Relaxed structures: amorphous SiO2/HfO2 with an oxide layer of 75% V and 25% Ag

Each slab has the added oxide between SiO2 below and HfO2 above. Learned potentials melted, quenched and relaxed it. DFT then relaxed only its middle, for up to 12 steps.

A slab (Ag2Hf24O112Si24V6), relaxed in r2SCAN:
168
Lattice="10.5 0 0 0 10.5 0 0 0 30" pbc="T T F"
O 6.755 5.609 5.489
O 3.919 6.022 5.48
O 9.316 6.219 5.497
O 10.026 8.776 5.496
O 8.464 3.611 5.664
O 1.366 6.71 5.662
O 8.96 0.891 5.878
Si 8.218 5.173 6.063
Si 10.4 7.28 6.064
O 2.693 2.35 6.176
O 5.055 3.831 6.23
Si 5.292 5.45 6.163
O 0.951 0.298 6.344
Si 9.948 10.167 6.346
Si 2.692 6.386 6.514
Si 8.991 2.382 6.583
Si 4.161 2.634 6.848
O 4.995 1.237 6.871
Si 1.38 1.749 6.942
O 0.071 2.704 6.855
O 3.12 7.67 7.408
O 5.401 6.365 7.53
O 5.299 9.043 7.482
O 2.547 5.173 7.607
O 8.339 5.241 7.682
O 10.437 7.407 7.695
O 9.418 9.768 7.844
O 8.08 2.36 7.937
Si 5.199 0.071 7.997
Si 4.609 7.704 8.065
O 3.86 3.095 8.37
O 1.715 1.569 8.505
O 6.625 0.3 8.705
Si 9.597 8.398 8.694
Si 3.162 4.442 8.935
O 3.906 0.121 8.975
O 8.208 7.57 8.963
Si 8.342 5.941 9.123
Si 7.527 1.549 9.218
Si 2.961 1.333 9.466
O 4.381 5.141 9.702
O 4.5 7.691 9.688
O 1.967 4.269 9.984
O 7.136 5.307 9.973
O 9.683 5.729 10.029
O 10.416 8.762 10.023
O 8.775 1.123 10.145
O 6.499 2.412 10.115
Si 4.362 6.427 10.725
O 2.824 1.793 10.905
Si 2.082 4.817 11.546
O 2.917 6.249 11.469
Si 6.86 5.306 11.586
Si 10.191 8.863 11.641
Si 6.285 2.38 11.745
Si 9.785 5.876 11.664
O 5.632 6.38 11.728
Si 8.819 0.844 11.762
O 8.839 9.724 11.926
O 4.891 1.729 12.126
O 0.572 4.995 12.102
O 6.298 3.928 12.175
O 10.084 7.367 12.175
O 8.318 5.528 12.271
O 10.184 1.422 12.406
O 7.509 1.536 12.39
O 2.921 3.778 12.416
O 0.912 9.627 12.355
Si 3.408 2.216 12.653
Si 0.831 0.54 13.186
O 2.274 1.19 13.178
O 5.906 9.29 14.174
O 3.99 2.5 14.252
O 0.38 0.364 14.727
O 7.961 7.891 15.138
O 6.152 3.921 15.283
V 6.967 9.175 15.386
O 8.01 0.217 15.524
O 2.255 9.055 15.539
V 4.535 3.432 15.554
O 3.435 4.865 15.733
O 8.615 4.901 16.122
V 1.165 10.112 16.148
Ag 4.2 8.937 16.167
Ag 9.596 7.045 16.253
O 1.399 3.134 16.652
V 7.21 4.458 16.739
V 2.08 4.651 16.832
O 0.893 5.843 16.938
V 8.208 1.089 16.974
O 4.506 2.605 16.974
O 0.05 9.168 17.044
O 6.133 9.217 16.994
O 9.703 1.773 17.078
O 7.066 2.4 17.118
O 6.261 5.815 17.09
O 1.817 0.547 17.472
O 7.865 0.21 18.443
Hf 0.828 2.23 18.473
O 2.471 4.611 18.523
O 7.48 4.275 18.642
Hf 5.96 2.444 18.926
O 2.006 7.566 18.901
O 4.799 7.61 18.948
O 7.323 7.574 18.909
O 5.06 0.61 18.976
O 10.332 4.008 18.974
O 9.987 7.469 18.963
O 4.953 4.151 19.058
Hf 0.686 9.17 19.058
Hf 6.138 9.235 19.065
O 10.426 0.592 19.218
Hf 0.813 5.891 19.226
Hf 6.124 5.926 19.197
O 2.389 2.26 19.848
O 7.507 2.246 20.218
O 2.322 9.615 20.232
Hf 3.619 0.627 20.433
Hf 8.799 0.603 20.434
Hf 8.778 4.031 20.362
Hf 3.459 4.13 20.404
Hf 3.409 7.632 20.383
Hf 8.613 7.565 20.456
O 7.521 9.433 20.598
O 2.231 5.784 20.701
O 7.52 5.76 20.682
O 10.054 9.231 20.845
O 4.755 2.389 20.884
O 10.024 5.793 20.866
O 4.745 5.886 20.858
O 4.779 9.33 20.86
O 9.927 2.365 20.953
O 3.609 0.587 22.535
O 8.859 0.592 22.532
O 3.613 4.087 22.535
O 8.862 4.093 22.534
O 3.615 7.593 22.538
O 8.866 7.585 22.535
O 0.884 0.586 22.728
O 6.133 0.588 22.731
O 0.888 4.087 22.73
O 6.138 4.088 22.729
O 0.893 7.586 22.729
O 6.14 7.585 22.731
Hf 5.019 2.338 23.018
Hf 10.27 2.337 23.016
Hf 5.023 5.837 23.019
Hf 10.272 5.838 23.019
Hf 5.021 9.336 23.02
Hf 10.273 9.335 23.015
Hf 2.355 0.586 24.117
Hf 7.604 0.588 24.116
Hf 2.355 4.085 24.119
Hf 7.607 4.088 24.118
Hf 2.358 7.586 24.12
Hf 7.609 7.586 24.119
O 1.206 2.335 24.545
O 3.646 2.337 24.487
O 6.456 2.339 24.546
O 8.897 2.34 24.485
O 1.209 5.837 24.549
O 3.65 5.834 24.488
O 6.46 5.837 24.548
O 8.901 5.837 24.491
O 1.208 9.335 24.544
O 3.65 9.338 24.492
O 6.459 9.336 24.545
O 8.899 9.339 24.483

A slab (Ag2Hf24O112Si24V6), relaxed in r2SCAN:
168
Lattice="10.5 0 0 0 10.5 0 0 0 30" pbc="T T F"
O 10.09 9.16 5.339
O 9.346 1.275 5.424
O 10.116 6.56 5.409
O 9.196 4.045 5.555
O 2.081 8.043 5.649
Si 0.441 7.893 5.921
O 7.469 5.895 6.089
Si 9.2 10.285 6.115
Si 9.087 5.543 6.2
O 4.703 9.292 6.239
O 7.614 9.796 6.212
Si 9.341 2.633 6.344
O 5.853 1.203 6.406
O 4.55 5.86 6.396
Si 3.198 8.731 6.721
Si 6.062 10.117 6.751
O 5.995 3.833 6.867
Si 6.083 5.442 6.863
O 0.166 2.857 7.246
Si 6.465 2.39 7.349
O 8.076 2.392 7.324
O 2.293 9.936 7.315
O 10.027 10.475 7.52
Si 3.392 6.002 7.597
O 0.282 7.858 7.562
O 1.754 5.787 7.664
O 9.614 5.577 7.777
O 3.493 7.612 7.874
Si 1.002 10.329 8.215
O 6.267 6.156 8.306
Si 0.398 6.431 8.373
O 6.15 9.936 8.367
O 3.85 4.76 8.567
O 1.461 1.271 8.796
Si 0.568 2.601 8.788
O 6.029 2.026 8.866
O 1.417 3.799 9.412
O 1.028 9.411 9.544
Si 6.285 0.568 9.569
O 9.759 2.335 9.734
Si 2.918 4.221 9.753
Si 6.252 6.152 9.905
O 0.378 6.542 10
O 7.801 0.54 10.22
O 3.716 3.033 10.51
O 7.772 6.047 10.465
O 5.505 7.477 10.492
O 5.074 0.383 10.613
O 5.524 4.912 10.635
O 2.877 5.562 10.647
Si 9.124 1.314 10.838
Si 1.104 9.809 11.109
O 10.351 0.348 11.354
Si 4.832 3.724 11.473
Si 0.414 6.861 11.637
O 2.606 10.295 11.572
Si 4.207 0.02 11.936
O 6.045 2.787 11.889
O 0.797 8.414 11.88
O 8.602 2.155 12.124
Si 7.964 6.044 12.086
Si 5.365 7.654 12.119
Si 3.043 5.702 12.246
O 9.471 6.571 12.311
O 4.984 9.18 12.466
O 1.479 6.009 12.59
O 3.895 4.352 12.696
O 4.025 6.897 12.667
O 6.789 7.036 12.663
Si 7.393 2.999 12.791
O 7.789 4.582 12.776
O 4.353 1.043 13.176
O 6.924 2.433 14.221
O 5.642 7.97 14.756
Hf 5.124 1.822 14.882
Ag 3.814 9.189 15.079
O 3.041 1.637 15.469
O 0.285 1.587 15.851
O 5.681 0.275 16.009
O 4.775 3.431 16.011
V 5.916 7.272 16.188
O 7.279 6.173 16.275
O 2.079 9.842 16.294
O 8.297 0.134 16.417
V 1.923 0.967 16.467
O 8.406 3.039 16.597
O 4.501 6.381 16.609
V 9.268 1.62 16.673
O 2.256 4.433 17.254
O 10.041 4.91 17.327
O 6.131 8.61 17.303
V 6.842 10.319 17.335
Hf 4.339 4.595 17.481
Hf 7.96 4.934 17.672
O 2.267 1.479 18.133
O 6.481 1.26 18.163
O 6.177 4.152 18.212
V 0.926 4.709 18.209
O 9.75 1.494 18.272
O 7.66 9.658 18.982
O 1.132 6.077 19.236
O 7.987 6.126 19.212
O 3.994 6.012 19.295
O 4.186 3.494 19.423
Ag 6.188 7.568 19.389
O 0.796 3.483 19.528
O 4.047 8.797 19.537
O 8.104 3.629 19.57
Hf 6.15 2.575 19.65
O 1.073 8.886 19.703
Hf 2.662 7.42 19.907
Hf 2.775 2.08 19.969
Hf 9.417 2.203 20.136
O 4.661 1.203 20.284
O 7.676 1.294 20.66
O 10.319 0.557 20.794
Hf 7.967 9.823 20.909
Hf 7.861 5.181 21.038
O 2.344 0.474 21.066
Hf 4.388 4.956 21.068
V 0.828 9.681 21.15
Hf 4.243 9.936 21.109
Hf 0.817 4.944 21.23
O 9.68 5.965 21.345
O 6.058 6.065 21.257
O 2.597 6.049 21.43
O 2.604 3.442 21.537
O 6.079 3.539 21.458
O 6.169 9.157 21.508
O 9.793 3.42 21.645
O 2.565 8.633 21.641
O 9.725 8.818 21.582
O 0.885 4.665 23.238
O 4.401 4.662 23.239
O 7.89 4.668 23.241
O 0.89 9.918 23.241
O 4.402 9.912 23.245
O 7.902 9.917 23.242
O 0.891 2.142 23.431
O 4.394 2.136 23.429
O 7.891 2.141 23.433
O 0.896 7.392 23.427
O 4.399 7.389 23.433
O 7.897 7.39 23.438
Hf 2.642 3.255 23.719
Hf 6.143 3.259 23.724
Hf 9.64 3.26 23.722
Hf 2.647 8.508 23.724
Hf 6.15 8.508 23.727
Hf 9.647 8.512 23.724
Hf 0.891 0.675 24.823
Hf 4.395 0.674 24.824
Hf 7.894 0.674 24.824
Hf 0.893 5.925 24.818
Hf 4.396 5.922 24.821
Hf 7.896 5.922 24.825
O 2.643 1.824 25.249
O 2.643 4.632 25.183
O 6.145 4.633 25.197
O 9.64 4.634 25.193
O 2.644 7.072 25.249
O 2.644 9.883 25.191
O 6.15 9.884 25.196
O 9.647 9.884 25.198
O 6.14 1.825 25.253
O 9.642 1.826 25.251
O 6.144 7.074 25.255
O 9.649 7.075 25.251

A slab (Ag2Hf24O112Si24V6), relaxed in r2SCAN:
168
Lattice="10.5 0 0 0 10.5 0 0 0 30" pbc="T T F"
O 8.869 8.301 5.401
O 10.175 5.834 5.522
O 6.502 7.397 5.648
O 0.759 0.532 5.658
O 0.396 3.266 5.704
O 6.655 10.052 5.651
O 6.299 2.237 5.787
O 8.28 4 5.802
O 0.887 8.255 5.963
Si 7.415 8.677 6.045
Si 10.03 7.358 6.089
Si 9.808 4.388 6.197
O 5.803 4.938 6.2
Si 6.811 3.659 6.394
Si 0.844 1.93 6.509
Si 6.358 0.833 6.632
Si 0.954 9.727 6.644
Si 6.037 6.415 6.843
O 2.39 1.992 7.072
O 4.859 0.7 7.348
O 2.43 9.941 7.312
O 7.738 0.859 7.531
O 4.779 7.23 7.485
O 10.222 1.77 7.709
O 9.678 7.114 7.652
O 7.6 8.695 7.688
O 10.159 9.803 7.666
Si 3.263 0.778 7.782
O 9.866 4.404 7.811
O 6.827 3.411 7.99
O 7.197 6.24 8.002
Si 9.21 0.554 8.178
Si 8.287 7.394 8.42
O 2.878 5.903 8.553
O 4.265 3.652 8.809
Si 3.914 7.117 8.828
O 1.636 3.719 9.072
Si 5.83 3.401 9.24
Si 0.092 4.188 9.207
Si 3 4.499 9.343
O 3.079 0.933 9.387
O 3.065 8.36 9.415
O 8.916 0.291 9.77
O 5.866 1.939 9.906
O 0.057 5.585 9.981
O 8.686 7.454 9.978
O 9.926 3.025 10.113
O 4.89 6.681 10.061
O 6.407 4.434 10.349
Si 10.046 6.918 10.728
O 0.77 7.957 10.711
O 3.252 4.824 10.929
Si 2.32 8.36 10.879
Si 2.777 0.857 10.979
Si 8.519 0.183 11.368
O 1.544 1.866 11.408
Si 4.156 6.108 11.407
O 2.338 9.867 11.428
Si 5.728 1.587 11.479
Si 0.033 2.492 11.52
O 6.939 0.539 11.718
O 4.192 1.123 11.747
O 3.14 7.311 11.86
Si 6.4 4.414 11.976
O 9.454 1.395 12.058
O 9.734 6.434 12.235
O 8.885 9.354 12.152
O 5.94 2.917 12.403
O 5.306 5.566 12.425
O 10.435 3.773 12.517
O 7.864 4.683 12.568
Si 9.419 5.001 12.925
Ag 8.329 8.568 14.008
Ag 9.23 0.711 14.288
O 9.642 5.197 14.491
O 8.108 2.83 15.362
O 0.492 0.067 15.699
O 7.683 7.919 15.932
Hf 9.547 3.985 16.029
O 3.33 2.491 16.322
O 0.424 2.583 16.429
O 0.927 7.949 16.4
O 8.883 0.796 17.008
V 0.147 0.97 16.974
O 5.563 1.092 17.131
Hf 7.357 2.186 17.094
O 9.618 5.776 17.12
O 1.95 5.545 17.314
V 0.67 6.646 17.264
O 5.689 3.633 17.422
O 5.886 6.311 17.408
V 6.923 7.672 17.372
V 4.364 2.42 17.498
O 8.518 3.674 17.797
O 6.016 9.015 17.856
O 1.686 0.403 18.096
O 3.607 3.825 18.848
O 7.965 7.201 18.841
Hf 5.311 5.099 18.93
O 3.991 1.38 19.035
O 10.169 1.322 19.143
O 0.495 6.733 19.081
Hf 5.67 0.102 19.191
O 6.98 1.801 19.166
O 0.314 4.122 19.194
Hf 9.031 5.2 19.179
O 3.683 9.447 19.244
O 3.759 6.441 19.306
O 7.859 9.941 19.289
Hf 2.063 5.138 19.45
O 0.34 9.443 19.476
O 7.14 4.735 19.644
V 2.143 10.232 19.579
V 9.315 10.411 19.931
Hf 0.186 2.645 20.618
O 5.736 9.041 20.618
Hf 3.775 2.534 20.688
Hf 4 7.864 20.68
Hf 7.401 7.85 20.715
Hf 7.088 2.926 20.776
O 9 3.668 20.831
O 5.257 3.831 20.811
Hf 0.358 7.804 20.791
O 2.042 0.988 20.891
O 2.042 3.584 20.904
O 2.133 8.843 20.953
O 5.497 1.196 21.143
O 9.107 6.41 21.064
O 5.692 6.577 21.072
O 9.047 1.096 21.22
O 1.923 6.308 21.173
O 9.136 8.985 21.171
O 0.3 2.266 22.793
O 3.804 2.261 22.792
O 7.308 2.265 22.797
O 0.304 7.517 22.805
O 3.806 7.512 22.802
O 7.311 7.514 22.801
O 0.307 4.99 23.001
O 3.803 4.985 22.991
O 7.308 4.988 22.996
O 0.308 10.237 22.993
O 3.809 10.235 22.987
O 7.312 10.237 22.99
Hf 2.058 0.852 23.272
Hf 5.56 0.852 23.276
Hf 9.059 0.856 23.279
Hf 2.056 6.104 23.288
Hf 5.556 6.103 23.282
Hf 9.058 6.106 23.289
Hf 0.305 3.514 24.383
Hf 3.804 3.514 24.378
Hf 7.306 3.517 24.383
Hf 0.308 8.77 24.388
Hf 3.809 8.768 24.382
Hf 7.31 8.768 24.383
O 2.054 2.221 24.744
O 5.555 2.221 24.749
O 9.056 2.224 24.753
O 2.058 4.663 24.815
O 5.552 4.663 24.805
O 9.055 4.665 24.815
O 2.058 7.475 24.759
O 5.561 7.473 24.753
O 9.057 7.476 24.763
O 2.061 9.918 24.806
O 5.559 9.915 24.804
O 9.059 9.919 24.811

A slab (Ag2Hf24O112Si24V6), relaxed in r2SCAN:
168
Lattice="10.5 0 0 0 10.5 0 0 0 30" pbc="T T F"
O 4.819 0.511 5.481
O 2.461 5.691 5.645
O 5.513 8.206 5.633
O 1.726 8.403 5.748
O 7.354 10.024 5.749
O 10.147 10.12 5.721
O 2.208 0.648 5.809
O 3.628 3.132 5.835
O 5.112 5.533 5.822
O 7.657 6.452 5.786
O 10.402 6.494 6.015
Si 5.764 9.775 6.076
Si 3.611 1.467 6.158
Si 3.704 4.766 6.247
Si 6.106 6.777 6.225
Si 1.202 9.896 6.228
Si 1.471 6.856 6.282
Si 8.765 9.824 6.566
Si 8.962 6.721 6.757
O 8.879 8.307 7.162
O 5.441 9.821 7.683
O 8.666 0.412 7.755
O 3.866 1.414 7.758
O 6.324 6.992 7.83
O 1.096 9.805 7.832
O 8.414 3.063 7.903
O 3.632 4.993 7.868
O 1.766 6.825 7.891
O 8.94 5.704 8.036
Si 5.03 0.634 8.575
O 6.371 1.542 8.625
Si 7.987 1.631 8.552
Si 3.048 6.274 8.713
Si 8.961 4.293 8.833
O 4.09 7.516 8.911
O 0.04 3.918 9.194
Si 5.644 7.251 9.265
Si 0.884 10 9.397
O 10.494 0.826 9.51
O 2.133 2.462 9.946
O 4.419 0.592 10.034
O 0.091 8.739 10.028
O 6.159 8.535 10.104
O 8.241 1.551 10.17
O 8.031 4.432 10.151
O 2.854 5.767 10.227
O 5.861 5.919 10.166
O 2.116 10.339 10.412
Si 0.842 3.326 10.501
Si 2.996 1.201 10.552
Si 9.642 1.168 10.842
Si 6.66 4.75 10.957
O 5.713 3.418 11.085
O 8.365 8.243 11.37
O 10.366 2.446 11.468
Si 9.851 8.838 11.477
O 1.27 4.433 11.592
Si 6.828 8.699 11.568
Si 2.613 5.301 11.755
O 9.67 10.42 11.858
O 3.499 1.826 11.957
O 6.665 10.249 12.075
Si 4.609 2.998 12.22
O 3.786 4.389 12.441
O 7.02 5.245 12.459
O 0.229 8.074 12.544
O 2.374 6.548 12.74
O 6.162 7.71 12.656
O 5.461 2.272 13.422
V 6.279 0.667 13.538
Si 6.856 6.49 13.499
Si 1.244 7.354 13.569
O 8.285 7.012 14.046
O 7.607 1.042 14.328
O 0.322 6.293 14.423
O 5.473 9.889 14.453
O 1.848 8.45 14.557
O 5.907 6.064 14.734
V 9.425 6.908 15.455
O 3.501 5.75 15.826
Ag 1.509 4.883 15.95
O 8.54 8.601 16.04
O 0.297 3.037 16.067
O 8.865 5.649 16.202
V 5.132 9.48 16.152
O 3.519 9.808 16.238
Ag 7.274 2.508 16.272
V 5.043 5.86 16.289
Hf 1.595 9.148 16.424
O 0.866 0.444 16.539
O 0.284 7.568 16.692
O 5.49 7.802 16.728
O 5.629 4.316 16.752
O 5.947 0.263 16.855
O 8.884 0.813 16.869
V 0.2 1.919 17.235
V 8.527 9.724 17.298
O 1.499 2.507 18.392
O 9.509 2.729 18.37
O 4.441 5.947 18.39
O 1.989 8.801 18.369
O 9.772 9.262 18.36
O 4.353 2.313 18.598
O 6.886 2.383 18.648
O 1.656 5.745 18.63
O 7.246 9.425 18.556
O 9.659 5.811 18.693
O 6.883 5.894 18.703
O 4.622 9.397 18.732
Hf 5.596 4.087 18.907
Hf 0.397 7.45 18.889
Hf 5.575 0.719 19
Hf 5.617 7.593 18.986
Hf 0.298 4.182 19.109
Hf 2.885 2.235 20.086
Hf 8.301 2.333 20.149
Hf 3.047 5.854 20.111
Hf 2.993 9.39 20.125
Hf 8.231 5.883 20.169
O 9.379 0.675 20.265
O 4.108 4.138 20.277
O 9.433 7.673 20.334
Hf 8.446 9.466 20.28
O 4.171 0.632 20.442
O 4.157 7.55 20.377
O 1.729 0.539 20.532
O 9.386 4.082 20.528
O 6.864 0.584 20.598
O 1.621 4.026 20.612
O 6.847 4.115 20.58
O 1.614 7.581 20.581
O 6.89 7.671 20.596
O 2.768 2.341 22.251
O 8.02 2.342 22.269
O 2.763 5.84 22.251
O 8.015 5.845 22.269
O 2.769 9.354 22.252
O 8.024 9.351 22.27
O 0.238 2.341 22.456
O 5.494 2.344 22.462
O 0.235 5.84 22.452
O 5.49 5.845 22.455
O 0.241 9.343 22.457
O 5.495 9.346 22.461
Hf 1.355 0.593 22.738
Hf 1.351 4.091 22.735
Hf 1.35 7.592 22.734
Hf 6.609 0.595 22.755
Hf 6.605 4.094 22.751
Hf 6.605 7.594 22.752
Hf 4.015 2.343 23.842
Hf 4.013 5.843 23.84
Hf 4.017 9.346 23.84
Hf 9.272 2.339 23.852
Hf 9.269 5.84 23.851
Hf 9.274 9.341 23.852
O 2.724 0.598 24.213
O 7.978 0.594 24.231
O 2.72 4.095 24.208
O 7.974 4.093 24.225
O 2.721 7.595 24.203
O 7.975 7.594 24.226
O 5.164 0.593 24.274
O 10.421 0.591 24.272
O 5.16 4.096 24.269
O 10.417 4.09 24.27
O 5.16 7.594 24.271
O 10.417 7.588 24.267

A slab (Ag2Hf24O112Si24V6), relaxed in r2SCAN:
168
Lattice="10.5 0 0 0 10.5 0 0 0 29" pbc="T T F"
O 3.032 5.545 5.007
O 1.016 7.548 5.041
O 3.666 2.724 5.083
O 10.329 9.98 5.232
O 8.821 7.913 5.308
O 6.169 8.656 5.432
O 4.324 0.111 5.468
O 1.853 0.997 5.614
O 9.912 2.078 5.728
O 6.963 6.157 5.671
Si 2.386 6.914 5.688
O 3.54 8.05 5.669
Si 10.304 8.427 5.71
Si 3.625 4.202 5.773
Si 3.38 1.358 5.935
Si 7.364 7.682 5.975
Si 4.714 9.126 6.013
Si 0.332 0.782 6.05
O 5.187 4.408 6.14
O 7.902 3.769 6.16
O 10.488 4.592 6.452
Si 6.7 4.818 6.517
Si 9.413 3.357 6.595
O 2.556 3.998 6.996
O 1.871 6.428 7.172
O 10.494 8.426 7.34
Si 1.29 4.928 7.408
O 3.558 1.579 7.542
O 7.48 7.823 7.575
O 4.841 9.188 7.614
O 0.295 0.471 7.654
O 6.757 5.049 8.129
O 9.469 2.91 8.156
Si 10.331 9.633 8.429
O 4.723 3.605 8.756
Si 4.19 2.073 8.906
O 0.917 4.551 8.915
O 8.838 9.559 9.029
Si 5.136 9.854 9.035
O 5.382 0.964 9.14
Si 7.712 8.366 9.09
Si 10.095 3.749 9.422
Si 5.876 4.562 9.433
O 6.409 9.108 9.656
O 0.856 9.417 9.651
O 3.793 9.464 9.828
O 3.062 1.854 10.049
O 9.135 4.912 9.997
O 5.416 5.933 10.201
O 8.088 7.242 10.187
O 10.489 2.699 10.596
O 6.526 3.595 10.586
O 0.067 7.112 10.771
Si 9.167 6.251 10.923
Si 0.698 8.572 11.004
Si 3.597 9.127 11.374
Ag 9.02 0.914 11.62
O 2.216 8.266 11.556
Si 3.205 1.633 11.652
Si 4.952 6.486 11.677
O 6.885 1.22 11.823
O 4.78 8.123 11.83
Si 6.141 2.624 11.854
O 1.093 4.709 11.942
O 4.527 2.469 12.035
O 3.572 5.79 12.022
O 10.361 9.548 12.029
O 3.453 0.066 12.112
Si 0.621 3.181 12.062
O 1.862 2.159 12.366
O 8.976 5.862 12.465
O 6.064 6.113 12.822
Hf 1.916 6.205 13.034
O 9.921 3.096 13.14
O 6.499 3.411 13.25
Ag 6.18 10.497 13.442
O 0.672 7.688 13.54
Si 10.298 9.026 13.608
O 8.73 8.72 13.991
V 6.199 4.903 14.083
Hf 9.506 4.815 14.159
O 1.05 5.02 14.501
O 3.154 6.576 14.606
O 0.32 10.164 14.613
O 7.605 5.112 14.901
O 4.883 10.099 15.063
O 4.951 4.912 15.228
O 9.562 6.573 15.476
V 8.66 7.967 15.626
O 2.333 0.336 15.987
O 9.983 3.864 15.975
V 3.788 6.111 16.129
V 3.996 0.339 16.235
O 7.065 7.737 16.175
O 2.45 3.371 16.308
V 1.213 4.48 16.271
V 0.555 10.289 16.436
O 4.643 1.94 16.525
O 9.495 9.11 16.54
O 7.671 2.804 16.578
O 4.503 7.491 16.589
O 1.992 5.947 16.771
O 10.407 1.126 17.063
Hf 6.528 1.711 17.588
O 7.15 10.313 17.618
O 1.197 9.268 17.7
Hf 9.137 3.388 17.837
O 4.216 5.076 17.764
Hf 6.073 8.524 17.788
O 4.515 10.068 17.773
O 8.227 5.081 17.985
O 0.68 4.085 18.061
Hf 3.452 3.122 18.209
O 2.664 1.525 18.933
O 8.133 1.8 18.959
O 5.135 2.259 19.013
O 7.644 8.036 18.983
O 4.974 7.673 19.15
O 10.188 6.95 19.397
Hf 1.035 8.535 19.515
Hf 8.035 10.314 19.531
Hf 0.929 5.373 19.632
Hf 4.362 5.953 19.634
Hf 8.106 6.107 19.616
O 2.303 6.897 19.599
Hf 4.125 0.395 19.665
O 2.821 4.315 19.939
O 6.227 5.197 20.018
O 9.596 4.496 20.12
O 9.813 9.605 20.095
O 6.109 10.044 20.067
O 2.699 9.581 20.157
O 4.444 0.487 21.748
O 4.442 5.732 21.75
O 0.936 0.486 21.753
O 7.946 0.482 21.757
O 0.933 5.733 21.754
O 7.938 5.732 21.753
O 0.937 3.208 21.942
O 4.44 3.211 21.943
O 7.937 3.204 21.943
O 0.941 8.461 21.945
O 4.445 8.463 21.933
O 7.947 8.457 21.945
Hf 2.687 4.329 22.235
Hf 6.191 4.329 22.237
Hf 9.686 4.327 22.235
Hf 2.694 9.58 22.231
Hf 6.197 9.58 22.232
Hf 9.694 9.581 22.243
Hf 0.939 1.744 23.334
Hf 4.441 1.745 23.332
Hf 7.939 1.744 23.338
Hf 0.938 6.995 23.334
Hf 4.441 6.997 23.327
Hf 7.94 6.992 23.335
O 2.695 0.456 23.699
O 6.191 0.457 23.701
O 9.694 0.455 23.714
O 2.689 5.708 23.699
O 6.191 5.707 23.706
O 9.688 5.703 23.706
O 2.688 2.897 23.762
O 6.189 2.898 23.767
O 9.688 2.896 23.763
O 2.694 8.147 23.756
O 6.189 8.148 23.757
O 9.691 8.145 23.77
